Relaxed crystal structures

Zr3Tl2N2 (R-3m), relaxed in r2SCAN:
{"group": "R-3m", "cell": {"a": 3.302, "c": 38.673}, "sites": [["Zr", "3a", 0, 0, 0], ["Zr", "6c", 0, 0, 0.3992], ["N", "6c", 0, 0, 0.2993], ["Tl", "6c", 0, 0, 0.1316]]}

Zr3Tl2N2 (P-3m1), relaxed in r2SCAN:
{"group": "P-3m1", "cell": {"a": 3.291, "c": 13.001}, "sites": [["Zr", "1a", 0, 0, 0], ["Zr", "2d", "1/3", "2/3", 0.8019], ["N", "2d", "1/3", "2/3", 0.1011], ["Tl", "2c", 0, 0, 0.389]]}

Tl2Hf4N3 (R-3m), relaxed in r2SCAN:
{"group": "R-3m", "cell": {"a": 3.23, "c": 46.94}, "sites": [["N", "3a", 0, 0, 0], ["N", "6c", 0, 0, 0.2785], ["Hf", "6c", 0, 0, 0.3621], ["Hf", "6c", 0, 0, 0.0823], ["Tl", "6c", 0, 0, 0.4688]]}

Hg4Hf5N4 (R-3m), relaxed in r2SCAN:
{"group": "R-3m", "cell": {"a": 3.238, "c": 67.414}, "sites": [["Hf", "3a", 0, 0, 0], ["Hf", "6c", 0, 0, 0.3721], ["Hf", "6c", 0, 0, 0.2576], ["N", "6c", 0, 0, 0.3143], ["N", "6c", 0, 0, 0.0576], ["Hg", "6c", 0, 0, 0.4439], ["Hg", "6c", 0, 0, 0.1478]]}

Hg4Hf5N4 (P-3m1), relaxed in r2SCAN:
{"group": "P-3m1", "cell": {"a": 3.222, "c": 23.37}, "sites": [["Hf", "1a", 0, 0, 0], ["Hf", "2d", "1/3", "2/3", 0.1126], ["Hf", "2d", "1/3", "2/3", 0.7795], ["N", "2d", "1/3", "2/3", 0.9446], ["N", "2c", 0, 0, 0.1669], ["Hg", "2d", "1/3", "2/3", 0.3212], ["Hg", "2d", "1/3", "2/3", 0.4426]]}

Hg4Hf5N4 (R-3m), relaxed in r2SCAN:
{"group": "R-3m", "cell": {"a": 3.18, "c": 72.66}, "sites": [["Hf", "3a", 0, 0, 0], ["Hf", "6c", 0, 0, 0.2975], ["Hf", "6c", 0, 0, 0.2582], ["N", "6c", 0, 0, 0.3517], ["N", "6c", 0, 0, 0.0549], ["Hg", "6c", 0, 0, 0.4413], ["Hg", "6c", 0, 0, 0.4801]]}

Hg4Hf5N4 (R-3m), relaxed in r2SCAN:
{"group": "R-3m", "cell": {"a": 3.203, "c": 71.37}, "sites": [["Hf", "3a", 0, 0, 0], ["Hf", "6c", 0, 0, 0.3708], ["Hf", "6c", 0, 0, 0.0736], ["N", "6c", 0, 0, 0.3156], ["N", "6c", 0, 0, 0.2765], ["Hg", "6c", 0, 0, 0.4399], ["Hg", "6c", 0, 0, 0.4796]]}

Hg4Hf5N4 (P-6m2), relaxed in r2SCAN:
{"group": "P-6m2", "cell": {"a": 3.195, "c": 23.825}, "sites": [["Hf", "1a", 0, 0, 0], ["N", "2i", "2/3", "1/3", 0.0587], ["Hf", "2h", "1/3", "2/3", 0.1122], ["N", "2g", 0, 0, 0.1651], ["Hf", "2i", "2/3", "1/3", 0.221], ["Hg", "2h", "1/3", "2/3", 0.3212], ["Hg", "2h", "1/3", "2/3", 0.4395]]}
